Relaxed point defects in LuAgS2 (R-3m)

Each is one defect in a periodic cell, named by the atoms that it adds and removes. Nearby atoms may have rearranged, and its site needn't be the most stable one. Unless it was free, the lattice is the bulk crystal's, which may come from another functional.

P in place of one S atom (Ag12Lu12PS23, charge +1), relaxed in r2SCAN:
48
Lattice="-7.8859 2.2765 -7.5137 -1.9715 -7.9676 -7.5137 -9.8573 1.1382 7.5137" pbc="T T T"
Ag -9.956 -3.143 -11.324
S -9.968 -3.274 -8.997
S -13.695 -3.523 -8.924
S -7.872 0.03 -8.907
S -4.035 -6.768 -8.831
Lu -7.929 -4.392 -7.904
Lu -13.745 -1.229 -7.57
Lu -1.993 -7.95 -7.5
Lu -15.725 -4.574 -7.501
Lu -11.746 -4.548 -7.492
Lu -9.828 -1.07 -7.434
S -7.846 -2.32 -6.183
S -15.705 -2.323 -6.089
S -11.778 -2.314 -6.095
P -9.26 -5.912 -5.981
S -13.701 -5.661 -6.022
S -9.907 1.222 -6.046
S -7.014 -5.897 -5.928
Ag -7.91 -2.636 -3.833
Ag -15.498 -2.473 -3.772
Ag -3.801 -2.356 -3.759
Ag -11.824 -2.319 -3.766
Ag -5.841 1.09 -3.807
Ag -13.772 1.194 -3.765
Ag -9.619 -5.624 -3.694
Ag -13.914 -5.455 -3.677
Ag -9.833 1.187 -3.694
Ag -6.646 -5.71 -3.607
S -7.84 -2.41 -1.477
S -15.642 -2.23 -1.451
S -5.9 1.123 -1.49
S -9.85 -5.685 -1.351
S -3.906 -2.264 -1.41
S -11.64 -2.182 -1.445
S -13.72 1.13 -1.404
S -9.765 1.151 -1.339
Lu -13.572 -3.27 -0.199
Lu -7.813 -0.138 -0.08
Lu -4.04 -0.05 0.015
Lu -15.735 0.041 0.007
Lu -9.774 -3.442 0.074
Lu -11.754 0.054 0.081
S -11.868 -4.505 1.384
S -5.916 -1.325 1.396
S -13.768 -1.176 1.405
S -9.789 -1.141 1.43
S -15.766 2.289 1.39
Ag -9.839 -1.144 3.775

P in place of one S atom (Ag12Lu12PS23, charge +3), loosely relaxed in r2SCAN:
48
Lattice="-7.8859 2.2765 -7.5137 -1.9715 -7.9676 -7.5137 -9.8573 1.1382 7.5137" pbc="T T T"
Ag -9.847 -3.442 -11.286
S -13.909 -3.313 -9.117
S -9.712 -3.445 -8.954
S -3.893 -6.857 -8.937
S -7.762 -0.075 -8.903
Lu -11.893 -4.565 -8.23
Lu -7.554 -4.491 -7.828
Lu -15.798 -4.544 -7.672
Lu -13.779 -1.181 -7.518
Lu -9.68 -1.171 -7.506
Lu -3.845 -4.603 -7.433
S -5.928 -5.719 -6.187
S -7.784 -2.453 -6.158
S -13.587 -5.527 -6.101
S -15.702 -2.373 -6.14
S -9.786 1.06 -6.099
S -11.811 -2.547 -6.009
P -11.593 -4.679 -5.588
Ag -5.86 -5.186 -3.907
Ag -7.534 -2.526 -3.821
Ag -15.423 -2.266 -3.828
Ag -9.745 1.025 -3.767
Ag -14.194 -5.323 -3.729
Ag -4.035 -2.552 -3.675
Ag -12.336 -1.945 -3.685
Ag -13.717 0.852 -3.719
Ag -5.836 1.151 -3.741
Ag -11.319 -4.905 -3.237
S -9.828 -5.716 -1.494
S -7.83 -2.434 -1.486
S -15.488 -2.2 -1.502
S -11.753 -2.31 -1.389
S -9.751 0.961 -1.424
S -13.629 1.071 -1.353
S -5.892 1.085 -1.381
S -3.848 -2.404 -1.327
Lu -7.787 -0.288 -0.153
Lu -9.81 -3.498 0.029
Lu -3.868 -0.077 0.016
Lu -17.664 3.357 -0.022
Lu -11.727 -0.12 0.082
Lu -15.641 -0.002 0.073
S -11.759 -4.634 1.416
S -9.706 -1.166 1.433
S -5.872 -1.202 1.434
S -15.644 2.275 1.421
S -13.703 -1.174 1.505
Ag -9.699 -1.265 3.779

P in place of one S atom (Ag12Lu12PS23, charge +2, atomic moments summing to 0.6 μB), loosely relaxed in r2SCAN:
48
Lattice="-7.8859 2.2765 -7.5137 -1.9715 -7.9676 -7.5137 -9.8573 1.1382 7.5137" pbc="T T T"
Ag -10.025 -3.368 -11.289
S -4.019 -6.784 -8.885
S -13.913 -3.368 -8.946
S -9.968 -3.395 -8.949
S -7.908 -0.021 -8.905
Lu -7.845 -4.45 -7.943
Lu -12.018 -4.455 -7.66
Lu -15.87 -4.556 -7.477
Lu -5.913 -1.12 -7.498
Lu -13.808 -1.157 -7.446
Lu -9.845 -1.156 -7.432
S -7.873 -2.445 -6.172
S -13.794 -5.614 -6.068
S -11.833 -2.361 -6.082
S -15.779 -2.291 -6.076
S -9.914 1.145 -6.064
S -5.988 1.118 -6.11
S -6.486 -5.84 -6.031
P -8.627 -6.099 -5.764
Ag -7.797 -2.602 -3.811
Ag -15.529 -2.458 -3.78
Ag -3.983 -2.445 -3.752
Ag -5.823 1.121 -3.807
Ag -13.953 -5.411 -3.721
Ag -6.15 -5.36 -3.74
Ag -11.963 -2.336 -3.742
Ag -9.811 1.232 -3.711
Ag -13.949 1.361 -3.739
Ag -9.059 -6.005 -3.492
S -7.869 -2.369 -1.455
S -15.639 -2.217 -1.476
S -5.869 1.097 -1.496
S -3.939 -2.369 -1.402
S -11.707 -2.165 -1.416
S -13.783 1.156 -1.388
S -9.938 -5.634 -1.341
S -9.8 1.194 -1.349
Lu -13.624 -3.303 -0.168
Lu -7.831 -0.113 -0.185
Lu -3.96 -0.12 -0.078
Lu -0.06 -0.011 -0.002
Lu -9.843 -3.395 0.103
Lu -11.807 0.07 0.089
S -11.906 -4.532 1.405
S -13.802 -1.182 1.416
S -5.944 -1.164 1.411
S -9.756 -1.038 1.422
Ag -9.755 -1.12 3.774

P in place of one S atom (Ag23Lu23PS45, charge -1), relaxed in r2SCAN:
92
Lattice="-11.8288 2.2765 -7.5137 -9.8573 -10.244 0 -11.8288 4.5529 7.5137" pbc="T T T"
Lu -11.833 2.272 -7.471
S -21.685 -5.673 -6.089
S -17.737 -5.69 -6.102
S -15.788 -2.285 -6.1
S -13.823 1.147 -6.072
Ag -25.645 -5.704 -3.765
Ag -17.737 -5.699 -3.756
Ag -13.806 -5.698 -3.777
Ag -23.641 -2.268 -3.773
Ag -19.729 -2.283 -3.771
Ag -15.767 -2.273 -3.76
Ag -17.746 1.145 -3.77
Ag -21.683 -5.642 -3.745
Ag -11.83 -2.288 -3.733
Ag -13.856 1.12 -3.731
Ag -9.798 1.125 -3.732
S -11.813 -9.121 -1.41
S -25.619 -5.703 -1.423
S -21.688 -5.693 -1.407
S -17.758 -5.698 -1.415
S -13.788 -5.701 -1.435
S -9.851 -5.709 -1.425
S -27.617 -2.274 -1.435
S -23.655 -2.268 -1.429
S -19.719 -2.274 -1.428
S -15.767 -2.265 -1.421
S -11.825 -2.258 -1.398
S -7.881 -2.277 -1.425
S -17.746 1.134 -1.428
S -13.798 1.137 -1.395
S -9.86 1.136 -1.396
S -5.914 1.127 -1.431
S -25.626 1.155 -1.409
S -21.694 1.153 -1.408
S -19.745 4.551 -1.415
Lu -15.779 -6.826 -0.031
Lu -11.83 -6.833 -0.006
Lu -7.884 -6.833 0
Lu -29.579 -3.416 -0.005
Lu -25.632 -3.426 -0.038
Lu -21.687 -3.428 -0.009
Lu -17.741 -3.421 -0.02
Lu -13.792 -3.411 -0.026
Lu -9.864 -3.413 -0.026
Lu -5.917 -3.411 -0.011
Lu -27.599 -0.003 -0.017
Lu -23.658 -0.001 -0.001
Lu -19.716 0.001 -0.011
Lu -15.763 0.012 0.005
Lu -7.9 0.008 -0.002
Lu -3.944 0.005 -0.007
Lu -25.629 3.418 0.034
Lu -21.694 3.415 0.035
Lu -17.74 3.421 -0.035
Lu -19.761 -6.85 0.081
Lu -11.83 0.055 0.097
Lu -13.758 3.39 0.082
S -13.801 -7.963 1.402
S -15.768 -4.557 1.391
S -11.826 -4.557 1.399
S -7.886 -4.555 1.4
S -27.603 -4.548 1.395
S -23.68 -4.503 1.411
S -19.701 -4.506 1.418
S -13.831 -1.174 1.42
S -9.826 -1.177 1.419
S -25.639 -1.142 1.393
S -21.688 -1.133 1.403
S -17.75 -1.136 1.401
S -5.91 -1.139 1.402
S -23.664 2.261 1.442
S -19.706 2.277 1.407
S -15.823 2.282 1.415
S -7.84 2.273 1.412
S -21.671 5.701 1.442
P -11.83 2.287 1.52
Ag -15.782 -4.56 3.735
Ag -21.683 -1.16 3.746
Ag -17.757 -1.141 3.744
Ag -19.7 2.283 3.748
Ag -17.753 5.687 3.74
Ag -23.618 -4.596 3.755
Ag -19.754 -4.589 3.762
Ag -13.774 -1.066 3.76
Ag -9.878 -1.088 3.761
Ag -15.723 2.27 3.757
Ag -11.831 2.271 3.825
Ag -7.933 2.273 3.753
S -19.734 -4.566 6.109
S -17.746 -1.14 6.088
S -15.758 2.27 6.104
S -11.834 2.278 6.18

P in place of one S atom (Ag23Lu23PS45, atomic moments summing to 0.5 μB), relaxed in r2SCAN:
92
Lattice="-11.8288 2.2765 -7.5137 -9.8573 -10.244 0 -11.8288 4.5529 7.5137" pbc="T T T"
Lu -11.834 2.278 -7.501
S -21.689 -5.681 -6.103
S -17.744 -5.694 -6.108
S -15.781 -2.281 -6.083
S -13.808 1.151 -6.081
Ag -25.647 -5.678 -3.771
Ag -21.691 -5.67 -3.765
Ag -17.745 -5.704 -3.766
Ag -13.807 -5.686 -3.756
Ag -23.649 -2.265 -3.76
Ag -19.718 -2.287 -3.762
Ag -11.818 -2.296 -3.755
Ag -17.737 1.142 -3.755
Ag -9.827 1.123 -3.769
Ag -15.772 -2.284 -3.742
Ag -13.791 1.155 -3.74
S -11.83 -9.114 -1.418
S -25.666 -5.667 -1.431
S -21.693 -5.686 -1.426
S -17.756 -5.702 -1.422
S -13.811 -5.685 -1.411
S -9.858 -5.707 -1.424
S -27.614 -2.27 -1.419
S -23.659 -2.277 -1.418
S -19.709 -2.281 -1.417
S -15.774 -2.283 -1.398
S -11.823 -2.303 -1.417
S -7.878 -2.285 -1.414
S -25.63 1.145 -1.406
S -21.687 1.136 -1.417
S -17.732 1.138 -1.412
S -13.777 1.142 -1.398
S -9.835 1.112 -1.435
S -5.908 1.133 -1.417
S -19.72 4.543 -1.419
Lu -19.719 -6.852 -0.056
Lu -15.777 -6.838 -0.003
Lu -11.829 -6.83 -0.007
Lu -7.886 -6.838 -0.01
Lu -29.58 -3.42 -0.013
Lu -25.641 -3.4 -0.004
Lu -21.686 -3.407 -0.002
Lu -17.753 -3.421 0.007
Lu -13.797 -3.41 0.015
Lu -9.846 -3.432 -0.008
Lu -5.907 -3.416 0
Lu -27.603 0.004 -0.003
Lu -23.659 -0.002 -0.003
Lu -19.709 0.003 -0.009
Lu -15.76 0.014 0.003
Lu -11.788 -0.027 -0.025
Lu -7.87 -0.007 0.007
Lu -3.938 -0.005 -0.003
Lu -25.637 3.412 0.035
Lu -21.683 3.41 0.008
Lu -17.748 3.421 0.002
Lu -13.83 3.459 -0.026
S -13.802 -7.963 1.402
S -19.733 -4.594 1.403
S -15.774 -4.552 1.411
S -11.826 -4.555 1.412
S -7.876 -4.563 1.408
S -27.607 -4.545 1.41
S -23.67 -4.511 1.402
S -9.828 -1.168 1.403
S -25.633 -1.126 1.414
S -21.677 -1.131 1.406
S -17.737 -1.138 1.41
S -13.774 -1.111 1.415
S -5.905 -1.138 1.416
S -23.651 2.266 1.423
S -19.706 2.275 1.417
S -15.774 2.292 1.409
S -7.901 2.284 1.403
S -21.68 5.696 1.41
P -11.899 2.276 1.522
Ag -23.66 -4.565 3.748
Ag -19.732 -4.58 3.749
Ag -21.692 -1.14 3.748
Ag -9.865 -1.137 3.75
Ag -7.893 2.28 3.748
Ag -15.783 -4.558 3.754
Ag -17.748 -1.135 3.754
Ag -13.776 -1.091 3.761
Ag -11.927 2.209 3.817
Ag -19.703 2.27 3.758
Ag -15.732 2.282 3.756
Ag -17.745 5.691 3.753
S -19.726 -4.564 6.093
S -17.748 -1.14 6.097
S -15.763 2.269 6.103
S -11.835 2.268 6.163
